Relaxed crystal structures

ScFe4Be8 (I4/mmm), relaxed in r2SCAN:
{"group": "I4/mmm", "cell": {"a": 7.669, "c": 4.661}, "sites": [["Sc", "2a", 0, 0, 0], ["Fe", "8f", 0.25, 0.25, 0.25], ["Be", "8i", 0.346, 0, 0], ["Be", "8j", 0.2675, 0.5, 0]]}

ScFe4Si8 (I4/mmm), relaxed in r2SCAN:
{"group": "I4/mmm", "cell": {"a": 7.868, "c": 5.008}, "sites": [["Sc", "2a", 0, 0, 0], ["Fe", "8f", 0.25, 0.25, 0.25], ["Si", "8i", 0.341, 0, 0], ["Si", "8j", 0.2811, 0.5, 0]]}

ScFe4B8 (Immm), relaxed in r2SCAN:
{"group": "Immm", "cell": {"a": 3.18, "b": 3.004, "c": 22.846}, "sites": [["Sc", "2a", 0, 0, 0], ["Fe", "4j", 0.5, 0, 0.3861], ["Fe", "4i", 0, 0, 0.2146], ["B", "4i", 0, 0, 0.4591], ["B", "4j", 0.5, 0, 0.079], ["B", "4j", 0.5, 0, 0.1526], ["B", "4i", 0, 0, 0.3049]]}

VFe4B8 (Immm), relaxed in r2SCAN:
{"group": "Immm", "cell": {"a": 2.997, "b": 2.971, "c": 22.843}, "sites": [["V", "2a", 0, 0, 0], ["Fe", "4j", 0.5, 0, 0.3883], ["Fe", "4i", 0, 0, 0.2136], ["B", "4i", 0, 0, 0.4622], ["B", "4j", 0.5, 0, 0.0761], ["B", "4j", 0.5, 0, 0.1503], ["B", "4i", 0, 0, 0.3059]]}

TiFe4B8 (Immm), relaxed in r2SCAN:
{"group": "Immm", "cell": {"a": 3.101, "b": 2.979, "c": 22.749}, "sites": [["Ti", "2a", 0, 0, 0], ["Fe", "4j", 0.5, 0, 0.388], ["Fe", "4i", 0, 0, 0.214], ["B", "4i", 0, 0, 0.4615], ["B", "4j", 0.5, 0, 0.077], ["B", "4j", 0.5, 0, 0.1514], ["B", "4i", 0, 0, 0.3054]]}

TiFe4B8 (Imm2), relaxed in r2SCAN:
{"group": "Imm2", "cell": {"a": 3.106, "b": 2.985, "c": 23.02}, "sites": [["Fe", "2a", 0, 0, 0.787], ["Fe", "2b", 0, 0.5, 0.8905], ["Fe", "2a", 0, 0, 0.0033], ["Ti", "2b", 0, 0.5, 0.1155], ["Fe", "2a", 0, 0, 0.2192], ["B", "2a", 0, 0, 0.539], ["B", "2a", 0, 0, 0.4645], ["B", "2b", 0, 0.5, 0.5771], ["B", "2b", 0, 0.5, 0.4276], ["B", "2b", 0, 0.5, 0.6536], ["B", "2b", 0, 0.5, 0.3525], ["B", "2a", 0, 0, 0.6934], ["B", "2a", 0, 0, 0.3136]]}

YFe4B8 (Fmmm), relaxed in r2SCAN:
{"group": "Fmmm", "cell": {"a": 3.422, "b": 11.37, "c": 12.347}, "sites": [["Y", "4a", 0, 0, 0], ["Fe", "16m", 0, 0.1767, 0.1815], ["B", "16m", 0, 0.0764, 0.3311], ["B", "16m", 0, 0.1861, 0.43]]}

YFe4B8 (Fmmm), no spin, relaxed in r2SCAN:
{"group": "Fmmm", "cell": {"a": 3.409, "b": 11.444, "c": 12.105}, "sites": [["Y", "4a", 0, 0, 0], ["Fe", "16m", 0, 0.1768, 0.1823], ["B", "16m", 0, 0.0764, 0.3283], ["B", "16m", 0, 0.1875, 0.4281]]}
